Relaxed structures: I4/mmm Gd2BiO2(101) on Ia-3 Y2O3(110)

6 cells of Gd2BiO2(101) on 2 of Y2O3(110), with [13-1] along [1-1-1]; the film is strained by +0.7% and −3.9% in the plane and +1.7% along its normal. The learned potential PET-MAD placed the film on the substrate, for up to three pairs of terminations. DFT then relaxed up to 6 Å on each side of the interface, with the rest of the substrate held and the rest of the film rigid, and the same atoms of each slab alone.

The interface (24 Bi, 48 Gd, 168 O and 80 Y atoms), relaxed in r2SCAN+rVV10:
320
Lattice="9.167 0 0 3.0557 17.2855 0 0 0 46.08" pbc="T T F"
O 5.155 0.825 6.788
Y 1.737 5.123 6.836
O 5.423 8.007 6.802
O 2.099 9.467 6.788
Y 7.848 13.765 6.836
O 11.534 16.65 6.802
O 3.927 5.138 6.876
O 10.038 13.781 6.876
Y 4.38 2.929 7.036
O 8.736 5.522 6.998
Y 7.414 7.263 7.05
Y 10.492 11.571 7.036
O 5.68 14.165 6.998
Y 4.358 15.906 7.05
O 2.05 3.072 7.122
O 8.161 11.714 7.122
Y 7.308 1.183 7.209
O 6.492 3.271 7.184
Y 4.252 9.826 7.209
O 3.436 11.913 7.184
Y 4.395 6.605 8.414
O 8.41 8.548 8.414
Y 10.506 15.248 8.414
O 5.354 17.19 8.414
O 2.039 6.404 8.545
O 8.15 15.047 8.545
O 8.678 2.272 8.699
Y 7.67 4.283 8.665
Y 10.669 8.625 8.732
O 5.622 10.914 8.699
Y 4.615 12.926 8.665
Y 7.613 17.268 8.732
O 6.604 6.33 8.82
O 3.549 14.972 8.82
Y 1.686 2.013 9.017
Y 7.798 10.656 9.017
O 6.793 0.095 9.067
O 4.019 2.173 9.06
O 3.738 8.737 9.067
O 10.13 10.816 9.06
Y 7.839 7.403 10.431
Y 4.783 16.046 10.431
O 6.594 3.25 10.478
O 4.067 5.609 10.457
O 3.539 11.893 10.478
O 10.178 14.252 10.457
Y 7.82 1.367 10.642
O 8.694 5.261 10.562
Y 4.764 10.01 10.642
O 5.639 13.904 10.562
O 2.052 3.471 10.728
Y 1.728 5.679 10.661
O 8.163 12.114 10.728
Y 7.839 14.322 10.661
O 0.85 0.788 10.817
O 10.002 7.836 10.803
O 6.962 9.431 10.817
O 6.947 16.478 10.803
Y 4.398 3.395 10.882
Y 10.509 12.037 10.882
O 3.917 8.638 12.191
O 10.028 17.281 12.191
Y 7.441 4.462 12.267
O 6.838 6.713 12.272
Y 4.385 13.105 12.267
O 3.783 15.356 12.272
O 3.783 1.839 12.429
O 9.894 10.482 12.429
Y 1.528 2.161 12.51
Y 4.583 6.482 12.51
Y 7.639 10.803 12.51
Y 10.695 15.125 12.51
O 8.44 2.482 12.592
O 5.385 11.125 12.592
O 2.329 6.251 12.748
O 8.44 14.893 12.748
O 5.25 4.326 12.83
Y 1.726 8.502 12.754
O 11.361 12.969 12.83
Y 7.838 17.145 12.754
Y 7.838 0.94 14.138
Y 4.782 9.583 14.138
O 2.194 3.515 14.218
O 8.306 5.123 14.226
O 8.306 12.158 14.218
O 5.25 13.766 14.226
O 0.994 0.853 14.299
O 7.106 9.496 14.299
Y 4.385 2.96 14.382
Y 7.441 7.282 14.382
Y 10.496 11.603 14.382
Y 4.385 15.924 14.382
O 5.638 1.08 14.545
O 5.117 7.377 14.537
O 9.64 7.704 14.464
O 2.583 9.722 14.545
O 11.228 16.02 14.537
O 6.584 16.347 14.464
Y 1.329 5.542 14.625
Y 7.441 14.185 14.625
O 5.385 4.231 15.934
O 2.329 12.874 15.934
O 8.173 2.119 16.015
Y 1.329 2.301 16.01
O 5.117 10.761 16.015
Y 7.441 10.944 16.01
O 2.583 6.624 16.171
O 8.694 15.267 16.171
Y 4.583 0 16.253
O 3.529 2.018 16.334
Y 7.639 4.321 16.253
Y 1.528 8.643 16.253
O 9.64 10.661 16.334
Y 4.583 12.964 16.253
Y 4.782 6.342 16.496
O 7.106 6.524 16.491
Y 10.894 14.984 16.496
O 4.05 15.167 16.491
O 9.894 4.412 16.572
O 6.838 13.055 16.572
Y 4.782 3.101 17.881
Y 10.893 11.743 17.881
O 5.638 0.939 18.041
O 0.994 1.265 17.969
O 9.64 7.563 17.96
O 2.583 9.582 18.041
O 7.106 9.908 17.969
O 6.584 16.206 17.96
Y 7.838 1.361 18.124
Y 1.726 5.683 18.124
Y 4.782 10.004 18.124
Y 7.838 14.325 18.124
O 5.117 7.79 18.206
O 11.228 16.432 18.206
O 6.973 3.52 18.279
O 3.917 5.128 18.288
O 3.917 12.163 18.279
O 10.028 13.77 18.288
Y 7.441 7.703 18.367
Y 4.385 16.346 18.367
O 6.976 12.941 19.628
O 3.759 2.416 19.748
O 0.842 4.346 19.72
Y 10.5 8.775 19.733
O 9.892 11.013 19.735
Y 4.37 0.151 19.763
O 3.771 14.81 19.901
Y 1.511 2.153 20.01
O 6.856 6.171 19.958
Y 4.585 6.465 20.004
Y 7.651 10.809 19.975
Y 10.7 15.152 19.987
O 8.447 15.467 20.033
O 2.334 6.796 20.091
O 5.413 10.566 20.196
Y 4.806 12.863 20.162
O 2.17 0.003 20.322
O 8.413 1.933 20.251
Y 7.833 4.165 20.285
O 8.317 8.645 20.365
Y 7.858 13.939 21.572
O 5.222 0.84 21.708
Y 1.74 5.274 21.675
O 5.27 7.808 21.732
O 2.236 9.411 21.654
O 10.162 13.788 21.706
O 11.334 16.458 21.75
O 4.039 5.236 21.841
Y 10.541 11.619 21.816
Y 4.387 2.982 21.861
Y 7.452 7.278 21.913
O 3.609 11.988 21.886
O 5.656 14.086 21.936
Y 4.345 15.934 21.948
O 2.046 3.091 22.028
O 6.58 3.445 22.048
Y 4.425 9.841 22.043
O 8.157 11.712 22.003
O 8.709 5.417 22.141
Y 7.423 1.237 22.191
O 8.164 15.143 23.315
O 2.241 0.001 23.364
Y 4.428 6.708 23.527
Y 4.711 12.898 23.519
Y 10.384 15.203 23.454
O 8.71 2.417 23.595
O 8.373 8.593 23.636
O 2.116 6.387 23.691
Y 1.556 8.704 23.677
O 5.711 10.875 23.682
Y 7.512 17.192 23.693
Y 7.704 4.361 23.839
O 6.564 6.33 23.813
O 10.148 10.791 23.766
O 3.434 14.692 23.771
O 6.763 0.013 23.935
Y 1.638 1.994 23.911
O 3.972 2.211 23.856
O 3.735 8.798 23.915
Y 7.994 10.754 23.927
O 3.777 12.298 25.416
Gd 7.597 7.523 25.503
Gd 4.47 10.184 25.536
O 8.668 5.549 25.62
O 2.063 3.236 25.809
Gd 1.661 5.456 25.76
O 10.446 15.059 25.826
O 4.725 0.389 25.947
Gd 4.272 2.59 25.953
O 5.822 8.595 26.034
Gd 3.378 14.348 26.019
Gd 10.027 17.269 26.072
Bi 4.918 5.436 27.023
Bi 1.863 8.521 27.01
Bi 8.538 11.384 27.117
Bi 6.505 13.986 27.236
Bi 7.234 2.855 27.267
Bi 3.834 17.168 27.464
O 1.129 5.018 27.909
O 7.633 7.661 27.872
O 4.752 10.506 27.895
O 2.574 13.506 27.927
O 3.561 2.031 27.971
Gd 9.696 14.36 27.989
O 9.225 16.49 27.982
Gd 1.535 2.846 28.116
Gd 7.135 17.158 28.113
Gd 5.511 8.386 28.208
Gd 8.202 5.602 28.258
Gd 2.777 11.364 28.386
Gd 8.746 8.79 29.512
Gd 6.097 11.57 29.462
Gd 7.301 0.172 29.638
Gd 4.742 3.044 29.604
Gd 2.251 5.981 29.604
Gd 3.71 14.562 29.61
O 6.636 9.445 29.826
O 10.761 15.25 29.843
O 5.155 0.861 29.862
O 2.626 3.786 29.851
O 9.29 6.649 29.876
O 4.062 12.36 29.875
Bi 7.066 14.708 30.896
Bi 1.457 0.369 31.01
Bi 8.064 3.258 30.998
Bi 5.547 6.098 30.996
Bi 2.956 9.01 31.04
Bi 9.55 11.883 30.974
O 4.282 2.656 31.741
O 1.736 5.537 31.741
O 8.357 8.418 31.741
O 5.81 11.299 31.741
O 3.264 14.18 31.741
O 9.884 17.061 31.741
Gd 4.76 0.484 32.052
Gd 2.214 3.365 32.052
Gd 8.834 6.246 32.052
Gd 6.288 9.127 32.052
Gd 3.741 12.008 32.052
Gd 10.362 14.889 32.052
Gd 7.996 0.826 33.342
Gd 5.449 3.707 33.342
Gd 2.903 6.588 33.342
Gd 9.524 9.469 33.342
Gd 6.977 12.35 33.342
Gd 4.431 15.23 33.342
O 5.927 1.536 33.653
O 3.381 4.417 33.653
O 10.001 7.297 33.653
O 7.455 10.178 33.653
O 4.909 13.059 33.653
O 11.529 15.94 33.653
Bi 2.2 0.986 34.6
Bi 8.821 3.867 34.6
Bi 6.274 6.748 34.6
Bi 3.728 9.629 34.6
Bi 10.348 12.51 34.6
Bi 7.802 15.39 34.6
O 7.616 0.465 35.526
O 5.069 3.346 35.526
O 2.523 6.227 35.526
O 9.144 9.107 35.526
O 6.597 11.988 35.526
O 4.051 14.869 35.526
Gd 5.491 1.166 35.751
Gd 2.945 4.047 35.751
Gd 9.565 6.928 35.751
Gd 7.019 9.809 35.751
Gd 4.473 12.69 35.751
Gd 11.093 15.571 35.751
Gd 8.694 1.402 37.236
Gd 6.147 4.283 37.236
Gd 3.601 7.163 37.236
Gd 10.222 10.044 37.236
Gd 7.675 12.925 37.236
Gd 5.129 15.806 37.236
O 6.625 2.146 37.413
O 4.079 5.027 37.413
O 1.532 7.908 37.413
O 8.153 10.789 37.413
O 5.607 13.67 37.413
O 3.06 16.55 37.413
Bi 2.816 1.546 38.115
Bi 9.436 4.426 38.115
Bi 6.89 7.307 38.115
Bi 4.343 10.188 38.115
Bi 10.964 13.069 38.115
Bi 8.418 15.95 38.115
O 8.038 0.833 39.402
Gd 6.047 1.633 39.359
O 5.492 3.714 39.402
Gd 3.501 4.514 39.359
O 2.946 6.595 39.402
Gd 10.121 7.395 39.359
O 9.566 9.476 39.402
Gd 7.575 10.276 39.359
O 7.02 12.357 39.402
Gd 5.029 13.157 39.359
O 4.473 15.238 39.402
Gd 11.649 16.038 39.359

The strained slab of I4/mmm Gd2BiO2(101) alone (24 Bi, 48 Gd and 48 O atoms), relaxed in r2SCAN+rVV10:
120
Lattice="9.167 0 0 3.0557 17.2855 0 0 0 26.88" pbc="T T F"
O 4.668 0.414 6.679
Gd 4.134 2.525 6.686
O 2.113 3.313 6.679
Gd 1.62 5.436 6.699
O 8.76 6.205 6.676
Gd 8.237 8.317 6.699
O 6.196 9.057 6.679
Gd 5.662 11.169 6.686
O 3.641 11.956 6.679
Gd 3.147 14.078 6.699
O 10.287 14.847 6.676
Gd 9.764 16.959 6.699
Bi 7.314 2.669 7.869
Bi 4.853 5.464 7.865
Bi 2.258 8.39 7.914
Bi 8.842 11.312 7.87
Bi 6.38 14.107 7.865
Bi 3.786 17.033 7.913
O 3.573 2.03 8.678
O 1.042 4.925 8.681
O 7.66 7.809 8.681
O 5.101 10.673 8.678
O 2.57 13.568 8.681
O 9.188 16.451 8.681
Gd 1.484 2.761 8.844
Gd 8.12 5.651 8.844
Gd 5.559 8.514 8.844
Gd 3.012 11.404 8.844
Gd 9.647 14.294 8.844
Gd 7.087 17.156 8.844
Gd 7.292 0.175 10.339
Gd 4.739 3.046 10.333
Gd 2.201 5.935 10.34
Gd 8.82 8.818 10.339
Gd 6.267 11.689 10.333
Gd 3.729 14.578 10.34
O 5.145 0.846 10.576
O 2.601 3.73 10.575
O 9.226 6.616 10.581
O 6.673 9.489 10.576
O 4.129 12.373 10.575
O 10.754 15.259 10.581
Bi 1.442 0.352 11.724
Bi 8.062 3.233 11.719
Bi 5.519 6.109 11.719
Bi 2.97 8.995 11.724
Bi 9.59 11.875 11.72
Bi 7.047 14.751 11.718
O 4.271 2.645 12.467
O 1.725 5.526 12.467
O 8.345 8.407 12.467
O 5.799 11.288 12.467
O 3.252 14.168 12.467
O 9.873 17.049 12.467
Gd 4.749 0.473 12.778
Gd 2.202 3.354 12.778
Gd 8.823 6.235 12.778
Gd 6.277 9.116 12.778
Gd 3.73 11.997 12.778
Gd 10.351 14.877 12.778
Gd 7.984 0.815 14.068
Gd 5.438 3.696 14.068
Gd 2.892 6.577 14.068
Gd 9.512 9.457 14.068
Gd 6.966 12.338 14.068
Gd 4.42 15.219 14.068
O 5.916 1.525 14.379
O 3.369 4.405 14.379
O 9.99 7.286 14.379
O 7.444 10.167 14.379
O 4.897 13.048 14.379
O 11.518 15.929 14.379
Bi 2.189 0.975 15.326
Bi 8.809 3.856 15.326
Bi 6.263 6.737 15.326
Bi 3.716 9.617 15.326
Bi 10.337 12.498 15.326
Bi 7.791 15.379 15.326
O 7.604 0.454 16.252
O 5.058 3.335 16.252
O 2.512 6.215 16.252
O 9.132 9.096 16.252
O 6.586 11.977 16.252
O 4.04 14.858 16.252
Gd 5.48 1.155 16.477
Gd 2.933 4.036 16.477
Gd 9.554 6.917 16.477
Gd 7.008 9.798 16.477
Gd 4.461 12.679 16.477
Gd 11.082 15.56 16.477
Gd 8.682 1.391 17.962
Gd 6.136 4.271 17.962
Gd 3.59 7.152 17.962
Gd 10.21 10.033 17.962
Gd 7.664 12.914 17.962
Gd 5.117 15.795 17.962
O 6.614 2.135 18.139
O 4.067 5.016 18.139
O 1.521 7.897 18.139
O 8.142 10.778 18.139
O 5.595 13.659 18.139
O 3.049 16.539 18.139
Bi 2.804 1.534 18.841
Bi 9.425 4.415 18.841
Bi 6.878 7.296 18.841
Bi 4.332 10.177 18.841
Bi 10.953 13.058 18.841
Bi 8.406 15.939 18.841
O 8.027 0.822 20.128
Gd 6.036 1.622 20.085
O 5.481 3.703 20.128
Gd 3.489 4.503 20.085
O 2.934 6.584 20.128
Gd 10.11 7.384 20.085
O 9.555 9.465 20.128
Gd 7.564 10.265 20.085
O 7.008 12.346 20.128
Gd 5.017 13.146 20.085
O 4.462 15.227 20.128
Gd 11.638 16.027 20.085

The interface (24 Bi, 48 Gd, 168 O and 80 Y atoms), relaxed in r2SCAN+rVV10:
320
Lattice="9.167 0 0 3.0557 17.2855 0 0 0 46.08" pbc="T T F"
O 0.858 4.26 6.726
O 6.97 12.902 6.726
O 3.828 2.338 6.789
O 9.94 10.981 6.789
Y 4.315 0.217 6.915
O 6.652 5.924 6.944
Y 10.426 8.86 6.915
O 3.596 14.566 6.944
O 2.449 6.985 6.987
O 8.56 15.627 6.987
Y 1.542 2.227 7.094
Y 4.61 6.529 7.121
Y 7.653 10.87 7.094
Y 10.722 15.171 7.121
O 2.268 0.02 7.333
O 8.508 1.963 7.296
Y 7.928 4.171 7.268
O 8.379 8.663 7.333
O 5.452 10.606 7.296
Y 4.872 12.814 7.268
Y 1.724 5.346 8.435
Y 7.836 13.989 8.435
O 5.252 0.819 8.734
O 4.039 5.229 8.712
Y 7.452 7.266 8.745
O 5.252 7.834 8.67
O 2.197 9.462 8.734
O 10.151 13.872 8.712
Y 4.396 15.909 8.745
O 11.364 16.477 8.67
Y 4.409 2.998 8.825
Y 10.521 11.641 8.825
O 2.087 3.108 9.012
O 6.603 3.384 8.967
O 8.701 5.402 8.968
O 8.198 11.751 9.012
O 3.547 12.027 8.967
O 5.646 14.044 8.968
Y 7.477 1.26 9.072
Y 4.421 9.903 9.072
O 8.435 8.544 10.382
O 5.38 17.187 10.382
O 2.057 6.441 10.457
Y 4.379 6.633 10.502
O 8.169 15.084 10.457
Y 10.491 15.276 10.502
O 8.705 2.312 10.648
O 5.65 10.955 10.648
Y 4.58 0.002 10.735
Y 7.652 4.332 10.72
Y 10.691 8.645 10.735
Y 4.597 12.975 10.72
O 6.586 6.342 10.783
O 3.531 14.985 10.783
O 6.852 0.077 11.044
Y 1.736 2.026 10.952
O 4.054 2.213 10.953
O 3.796 8.72 11.044
Y 7.847 10.668 10.952
O 10.165 10.855 10.953
Y 7.838 7.422 12.342
Y 4.782 16.065 12.342
O 6.584 3.242 12.421
O 4.05 5.587 12.43
O 3.529 11.884 12.421
O 10.161 14.229 12.43
O 8.694 5.26 12.502
O 5.638 13.903 12.502
Y 7.838 1.361 12.585
Y 1.726 5.683 12.585
Y 4.782 10.004 12.585
Y 7.838 14.325 12.585
O 0.862 0.806 12.749
O 2.061 3.468 12.667
O 10.028 7.841 12.74
O 6.973 9.449 12.749
O 8.173 12.111 12.667
O 6.973 16.484 12.74
Y 4.385 3.381 12.828
Y 10.496 12.024 12.828
O 3.917 8.638 14.137
O 10.028 17.281 14.137
Y 7.441 4.462 14.213
O 6.838 6.713 14.218
Y 4.385 13.105 14.213
O 3.783 15.356 14.218
O 3.783 1.839 14.375
O 9.894 10.482 14.375
Y 1.528 2.161 14.456
O 8.44 2.482 14.538
Y 4.583 6.482 14.456
Y 7.639 10.803 14.456
O 5.385 11.125 14.538
Y 10.695 15.125 14.456
O 2.329 6.251 14.694
Y 1.726 8.502 14.699
O 8.44 14.893 14.694
Y 7.838 17.145 14.699
O 5.25 4.326 14.775
O 11.361 12.969 14.775
Y 7.838 0.94 16.084
Y 4.782 9.583 16.084
O 0.994 0.853 16.245
O 2.194 3.515 16.164
O 8.306 5.123 16.172
O 7.106 9.496 16.245
O 8.306 12.158 16.164
O 5.25 13.766 16.172
Y 4.385 2.96 16.327
Y 7.441 7.282 16.327
Y 10.496 11.603 16.327
Y 4.385 15.924 16.327
O 9.64 7.704 16.41
O 6.584 16.347 16.41
O 5.638 1.08 16.491
O 5.117 7.377 16.483
O 2.583 9.722 16.491
O 11.228 16.02 16.483
Y 1.329 5.542 16.571
Y 7.441 14.185 16.571
O 5.385 4.231 17.879
O 2.329 12.874 17.879
O 8.173 2.119 17.961
Y 1.329 2.301 17.955
O 5.117 10.761 17.961
Y 7.441 10.944 17.955
O 2.583 6.624 18.117
O 8.694 15.267 18.117
Y 4.583 0 18.199
Y 7.639 4.321 18.199
Y 1.528 8.643 18.199
Y 4.583 12.964 18.199
O 3.529 2.018 18.28
O 9.64 10.661 18.28
Y 4.782 6.342 18.442
O 7.106 6.524 18.436
Y 10.894 14.984 18.442
O 4.05 15.167 18.436
O 9.894 4.412 18.518
O 6.838 13.055 18.518
O 0.976 1.223 19.838
Y 4.763 3.112 19.815
O 9.632 7.582 19.941
O 7.129 9.88 19.943
Y 10.909 11.729 19.855
O 6.579 16.174 19.884
O 5.627 0.941 19.975
Y 7.815 1.327 19.982
O 2.601 9.557 20.005
Y 1.726 5.705 20.062
Y 4.799 9.997 20.115
Y 7.853 14.31 20.092
O 11.221 16.424 20.141
O 6.941 3.522 20.166
O 3.909 5.143 20.241
O 5.118 7.772 20.191
O 10.044 13.768 20.245
Y 4.373 16.342 20.244
O 3.949 12.158 20.272
Y 7.43 7.687 20.354
O 3.745 2.414 21.644
O 0.802 4.341 21.559
Y 4.36 0.15 21.659
O 9.94 10.963 21.726
O 7.028 12.935 21.691
Y 1.496 2.202 21.846
Y 10.511 8.755 21.757
O 6.799 6.167 21.918
O 3.788 14.836 21.858
O 8.394 1.928 22.037
Y 4.537 6.458 22.001
Y 7.674 10.76 21.997
Y 10.695 15.101 21.999
O 8.469 15.494 22.021
Y 7.774 4.173 22.09
O 2.303 6.766 22.057
O 2.182 0.077 22.158
O 5.432 10.464 22.269
Y 4.809 12.807 22.267
O 8.324 8.56 22.433
Y 1.653 5.114 23.529
O 10.132 13.709 23.506
O 5.084 0.841 23.592
Y 7.945 13.902 23.596
Y 4.442 16.074 23.598
Y 7.194 1.169 23.675
O 6.499 3.333 23.737
Y 4.204 2.868 23.82
O 2.002 3.017 23.785
O 3.928 5.124 23.751
O 5.271 7.684 23.804
O 2.24 9.382 23.772
Y 10.64 11.652 23.813
O 3.649 11.889 23.85
O 8.639 5.288 23.901
Y 7.397 7.128 23.901
O 8.231 11.679 23.923
O 5.695 14.3 23.862
O 11.467 16.562 23.862
Y 4.39 9.788 24.192
O 8.18 1.761 25.486
Gd 7.756 3.955 25.535
Gd 4.476 6.341 25.599
O 4.692 16.337 25.845
O 6.572 5.785 25.852
Gd 1.574 8.786 25.889
O 7.58 13.715 25.931
O 3.75 8.43 25.999
O 10.238 10.967 25.969
Gd 5.377 14.13 26.048
Gd 8.032 11.496 26.07
Gd 11.754 17.066 26.163
Bi 1.315 5.61 26.91
Bi 7.609 8.647 27.144
Bi 3.632 2.937 27.221
Bi 5.028 11.405 27.436
Bi 5.716 0.195 27.617
Bi 11.506 14.344 27.706
O 0.483 0.73 27.937
O 7.521 3.71 27.881
O 4.727 6.451 27.917
O 6.097 14.98 27.941
O 2.076 9.222 27.997
Gd 5.562 17.107 27.965
O 8.737 12.16 28.054
Gd 8.2 14.293 28.124
Gd 6.821 5.826 28.211
Gd 10.79 11.377 28.208
Gd 4.191 8.566 28.25
Gd 9.516 2.882 28.448
Gd 6.208 2.686 29.558
Gd 3.586 5.426 29.595
Gd 10.11 8.254 29.669
Gd 7.576 11.168 29.69
Gd 5.025 14.065 29.696
Gd 11.657 16.972 29.702
O 8.25 1.897 29.943
O 5.718 4.807 29.895
O 3.073 7.571 29.922
O 9.702 10.44 29.935
O 7.163 13.374 29.918
O 4.633 16.292 29.88
Bi 8.324 16.829 30.793
Bi 2.753 2.381 31.003
Bi 9.389 5.234 31.041
Bi 10.872 13.891 30.997
Bi 6.828 8.101 31.052
Bi 4.271 10.977 31.079
O 9.074 0.062 31.809
O 6.527 2.943 31.809
O 3.981 5.824 31.809
O 10.601 8.705 31.809
O 8.055 11.586 31.809
O 5.509 14.467 31.809
Gd 8.596 2.234 32.12
Gd 6.049 5.115 32.12
Gd 3.503 7.996 32.12
Gd 10.124 10.877 32.12
Gd 7.577 13.758 32.12
Gd 5.031 16.639 32.12
Gd 5.36 1.892 33.41
Gd 2.814 4.773 33.41
Gd 9.434 7.654 33.41
Gd 6.888 10.535 33.41
Gd 4.341 13.416 33.41
Gd 10.962 16.297 33.41
O 7.429 1.183 33.721
O 4.882 4.064 33.721
O 2.336 6.944 33.721
O 8.957 9.825 33.721
O 6.41 12.706 33.721
O 3.864 15.587 33.721
Bi 1.989 1.732 34.668
Bi 8.61 4.613 34.668
Bi 6.063 7.494 34.668
Bi 3.517 10.375 34.668
Bi 10.137 13.256 34.668
Bi 7.591 16.137 34.668
O 5.74 2.253 35.594
O 3.194 5.134 35.594
O 9.814 8.015 35.594
O 7.268 10.896 35.594
O 4.721 13.777 35.594
O 11.342 16.658 35.594
Gd 7.865 1.552 35.819
Gd 5.318 4.433 35.819
Gd 2.772 7.314 35.819
Gd 9.393 10.195 35.819
Gd 6.846 13.076 35.819
Gd 4.3 15.957 35.819
Gd 4.662 1.317 37.304
Gd 2.116 4.197 37.304
Gd 8.736 7.078 37.304
Gd 6.19 9.959 37.304
Gd 3.644 12.84 37.304
Gd 10.264 15.721 37.304
O 6.731 0.572 37.481
O 4.184 3.453 37.481
O 1.638 6.334 37.481
O 8.258 9.215 37.481
O 5.712 12.096 37.481
O 3.166 14.977 37.481
Bi 1.373 1.173 38.183
Bi 7.994 4.053 38.183
Bi 5.447 6.934 38.183
Bi 2.901 9.815 38.183
Bi 9.522 12.696 38.183
Bi 6.975 15.577 38.183
Gd 7.309 1.085 39.427
Gd 4.762 3.966 39.427
Gd 2.216 6.847 39.427
Gd 8.837 9.728 39.427
Gd 6.29 12.609 39.427
Gd 3.744 15.49 39.427
O 5.318 1.885 39.47
O 2.771 4.766 39.47
O 9.392 7.647 39.47
O 6.845 10.528 39.47
O 4.299 13.409 39.47
O 10.92 16.29 39.47
